Relaxed surfaces of Ag8Al (I4/mmm)

Miller indices refer to the conventional cell with roughly a = 8.7 Å, c = 4.2 Å. A slab's termination, or an adsorbate's site, needn't be the most stable one. Unless it was free, the lattice is the bulk crystal's, which may come from another functional.

A (301) slab with Cl added as an adsorbate (Ag32Al4Cl), relaxed in r2SCAN with the first 18 atoms held:
37
Lattice="8.639 0 0 4.3195 7.5216 0 0 0 21.5123" pbc="T T F"
Ag 2.902 1.708 5.955
Ag 5.737 1.708 5.955
Al 4.319 4.163 6.031
Ag 7.157 4.164 5.963
Ag 10.121 4.164 5.963
Ag 5.725 6.64 5.969
Ag 11.553 6.64 5.969
Ag 8.639 6.672 5.969
Ag 8.639 1.626 6.057
Ag 2.844 0.013 8.292
Ag 5.795 0.013 8.292
Ag 8.639 5.001 8.302
Ag 4.319 2.53 8.353
Ag 7.214 2.515 8.371
Ag 10.064 2.515 8.371
Ag 2.91 5.034 8.354
Ag 5.729 5.034 8.354
Al 4.319 7.497 8.361
Ag 1.419 0.848 10.621
Ag 7.223 0.848 10.622
Ag 4.321 0.845 10.654
Ag 2.847 3.353 10.707
Ag 5.79 3.35 10.702
Al 8.643 3.356 10.658
Ag 7.251 5.837 10.716
Ag 10.026 5.838 10.721
Ag 4.32 5.88 10.681
Ag 8.64 1.693 12.958
Ag 7.188 4.141 13.007
Ag 10.092 4.143 13.017
Ag 4.323 4.219 13.021
Ag 5.769 6.724 13.01
Ag 11.521 6.724 13.007
Al 8.63 6.904 13.014
Ag 2.897 1.663 13.069
Ag 5.745 1.658 13.065
Cl 8.677 5.778 14.947

A (301) slab with Cl added as an adsorbate (Ag32Al4Cl), relaxed in r2SCAN with the first 18 atoms held:
37
Lattice="8.639 0 0 4.3195 7.5216 0 0 0 21.5123" pbc="T T F"
Ag 2.902 1.708 5.955
Ag 5.737 1.708 5.955
Al 4.319 4.163 6.031
Ag 7.157 4.164 5.963
Ag 10.121 4.164 5.963
Ag 5.725 6.64 5.969
Ag 11.553 6.64 5.969
Ag 8.639 6.672 5.969
Ag 8.639 1.626 6.057
Ag 2.844 0.013 8.292
Ag 5.795 0.013 8.292
Ag 8.639 5.001 8.302
Ag 4.319 2.53 8.353
Ag 7.214 2.515 8.371
Ag 10.064 2.515 8.371
Ag 2.91 5.034 8.354
Ag 5.729 5.034 8.354
Al 4.319 7.497 8.361
Ag 1.424 0.856 10.64
Ag 7.215 0.856 10.64
Al 8.639 3.354 10.607
Ag 2.847 3.341 10.721
Ag 5.792 3.341 10.721
Ag 7.227 5.835 10.68
Ag 10.051 5.835 10.68
Ag 4.319 5.876 10.67
Ag 4.319 0.792 10.755
Ag 8.639 1.726 12.964
Ag 4.319 4.221 13.023
Ag 5.767 6.718 13.002
Ag 11.511 6.718 13.002
Ag 2.849 1.716 13.05
Ag 5.79 1.716 13.05
Ag 7.228 4.216 13.065
Ag 10.05 4.216 13.065
Al 8.639 6.542 13.062
Cl 4.319 0.087 15.025
